Relaxed surfaces of LiAg6Pd (Fm-3m)

Miller indices refer to the conventional cell with roughly a = 8.1 Å. A slab's termination, or an adsorbate's site, needn't be the most stable one. Unless it was free, the lattice is the bulk crystal's, which may come from another functional.

A (111) slab (18 Ag, 3 Li and 3 Pd atoms), relaxed in r2SCAN with the first 8 atoms held:
24
Lattice="5.7265 0 0 -2.8632 4.9593 0 0 0 26.0891" pbc="T T F"
Pd 0 0 11.876
Ag 2.863 0 11.876
Ag -1.432 2.48 11.876
Ag 1.432 2.48 11.876
Ag 0 1.653 14.213
Li 2.863 1.653 14.213
Ag -1.432 4.133 14.213
Ag 1.432 4.133 14.213
Ag 0 1.664 7.188
Ag -1.422 4.127 7.188
Ag 1.422 4.127 7.188
Pd 2.863 1.653 7.338
Li 0 3.306 9.447
Ag 1.42 0.82 9.548
Ag 4.306 0.82 9.548
Ag 2.863 3.319 9.548
Pd 0 3.306 16.541
Ag 1.424 0.822 16.553
Ag 4.303 0.822 16.553
Ag 2.863 3.315 16.553
Ag -1.429 2.481 18.861
Ag 1.429 2.481 18.861
Ag 0 4.956 18.861
Li 0 0 19.172

A (100) slab (18 Ag, 3 Li and 3 Pd atoms), relaxed in r2SCAN with the first 8 atoms held:
24
Lattice="5.7265 0 0 0 5.7265 0 0 0 24.523" pbc="T T F"
Ag 1.432 1.432 11.249
Ag 4.295 1.432 11.249
Ag 1.432 4.295 11.249
Ag 4.295 4.295 11.249
Pd 0 0 13.274
Ag 2.863 0 13.274
Ag 0 2.863 13.274
Li 2.863 2.863 13.274
Ag 1.419 1.419 7.241
Ag 4.307 1.419 7.241
Ag 1.419 4.307 7.241
Ag 4.307 4.307 7.241
Li 0 0 9.184
Ag 2.863 0 9.226
Ag 0 2.863 9.226
Pd 2.863 2.863 9.215
Ag 1.415 1.415 15.311
Ag 4.312 1.415 15.311
Ag 1.415 4.312 15.311
Ag 4.312 4.312 15.311
Pd 2.863 2.863 17.178
Ag 2.863 0 17.313
Ag 0 2.863 17.313
Li 0 0 17.499

A (331) slab (36 Ag, 6 Li and 6 Pd atoms), relaxed in r2SCAN with the first 16 atoms held:
48
Lattice="5.7265 0 0 2.8632 12.4805 0 0 0 24.6185" pbc="T T F"
Ag 2.863 5.255 10.916
Pd 5.726 5.255 10.916
Ag 4.295 11.495 10.916
Ag 7.158 11.495 10.916
Ag 2.863 1.314 11.845
Li 5.726 1.314 11.845
Ag 4.295 7.554 11.845
Ag 7.158 7.554 11.845
Ag 1.432 3.613 12.774
Ag 4.295 3.613 12.774
Pd 2.863 9.853 12.774
Ag 5.726 9.853 12.774
Li 2.863 5.912 13.703
Ag 5.726 5.912 13.703
Ag 4.295 12.152 13.703
Ag 7.158 12.152 13.703
Ag 1.452 2.249 7.287
Ag 4.268 2.251 7.288
Ag 5.724 8.563 7.346
Pd 2.862 8.584 7.446
Li 2.859 4.68 7.793
Ag 5.722 4.536 8.147
Ag 4.311 10.886 8.091
Ag 7.139 10.885 8.093
Ag 4.296 6.816 9.023
Ag 7.152 6.816 9.024
Pd 2.861 0.638 9.1
Ag 5.725 0.622 9.057
Li 5.725 9.209 9.918
Ag 1.436 2.949 10
Ag 4.289 2.947 10.001
Ag 2.862 9.199 10.033
Pd 2.864 1.983 14.605
Ag 4.28 8.233 14.616
Ag 7.177 8.232 14.615
Ag 5.728 2.006 14.658
Ag 1.425 4.321 15.603
Ag 4.306 4.321 15.603
Ag 2.865 10.542 15.611
Li 5.728 10.518 15.634
Pd 5.729 6.629 16.376
Ag 1.428 0.337 16.482
Ag 4.306 0.338 16.483
Ag 2.865 6.548 16.516
Ag 2.869 2.599 17.252
Ag 4.313 8.845 17.352
Ag 7.143 8.846 17.351
Li 5.731 2.752 17.482

A (110) slab (24 Ag, 4 Li and 4 Pd atoms), relaxed in r2SCAN:
32
Lattice="5.7265 0 0 0 8.0984 0 0 0 25.8529" pbc="T T F"
Ag 1.413 2.069 7.324
Ag 4.313 2.069 7.324
Li 0 7.877 8.289
Ag 2.863 0.024 8.648
Ag 2.863 4.122 8.645
Pd 0 4.023 8.764
Ag 1.427 6.104 10.006
Ag 4.3 6.104 10.006
Ag 1.437 2.019 10.094
Ag 4.289 2.019 10.094
Ag 0 4.077 11.522
Li 2.863 4.078 11.459
Ag 0 8.08 11.473
Pd 2.863 8.078 11.498
Ag 1.43 2.022 12.92
Ag 4.297 2.022 12.92
Ag 1.434 6.071 12.933
Ag 4.293 6.071 12.933
Ag 2.863 0.028 14.331
Li 0 0.029 14.394
Pd 0 4.029 14.355
Ag 2.863 4.031 14.38
Ag 1.436 2.055 15.847
Ag 4.29 2.055 15.847
Ag 1.426 6.068 15.759
Ag 4.3 6.068 15.759
Pd 2.863 8.072 17.089
Ag 0 0.072 17.208
Ag 0 4.073 17.205
Li 2.863 3.827 17.564
Ag 1.45 6.118 18.529
Ag 4.277 6.118 18.529
